HfTi2Ga4 (Immm)

HfTi2Ga4 was derived from HfTi2B4 (Immm; itself a constructed crystal) by replacing B by Ga.

Method
The geometry is from PBEsol (our DFT code, 420 eV cutoff) under symmetry constraints. Values from the hybrid HSE06 (our DFT code) and the machine-learned potential MACE-MPA-0 follow a separate relaxation.

Computing times, on virtual CPUs of a shared AMD EPYC server
Method | k-points | One run
PBEsol (our DFT code) | 11×11×11 | 1.7 min on 1 CPU
r2SCAN (our DFT code) | 11×11×11 | 84 s on 1 CPU
SCAN+rVV10 (VASP) | 11×11×11 | not given
HSE06 (our DFT code) | 9×9×9 | 1.7 min on 12 CPUs
MACE-MPA-0 | n/a | under 1 s on 1 CPU
One run is the wall time to compute the 7-atom cell from scratch, at fixed geometry with those k-points, plus any analysis of its bands, orbitals and charges, which differs between methods.

The cell's proportions changed by 42% as it relaxed. PBEsol: This metal's shear constants change too much with the k-mesh or smearing to give. HSE06 tends to make a metal's bands too wide and its moments too large, so a GGA is often nearer to measurement. The density of states is a broadened average over interpolated bands, and can be 20% or more from the value at the Fermi level itself.

Structure
The crystal is orthorhombic (Immm). Its primitive cell in extended XYZ format, in Å:
7
Lattice="-4.0956 0 0 0 3.1352 0 2.0478 -1.5676 -8.7777" pbc="T T T"
Ga -2.048 1.568 -1.234
Ga 0 0 -7.543
Ga 0 1.568 -2.672
Ga -2.048 0 -6.106
Ti 0 1.568 -5.285
Ti -2.048 0 -3.493
Hf 0 0 0

Properties
Formation energy (eV/atom): PBEsol gives −0.462, HSE06 gives −0.450, MACE-MPA-0 gives −0.421
Volume per atom (Å³): PBEsol gives 16.10, HSE06 gives 16.44, MACE-MPA-0 gives 16.63
Bulk modulus (GPa): PBEsol gives 126, HSE06 gives 125, MACE-MPA-0 gives 123
Density of states at E_F (states/eV per atom): PBEsol gives 0.46, HSE06 gives 0.35
Highest phonon at Γ (cm⁻¹): PBEsol gives 289, HSE06 gives 290, MACE-MPA-0 gives 260

It has no band gap in PBEsol, and the states at the Fermi level are mainly Ti d. It has none in HSE06 either.

Stability
At 0 K, MACE-MPA-0 finds it unstable, with imaginary vibration in a supercell of 56 atoms (down to 32i cm⁻¹).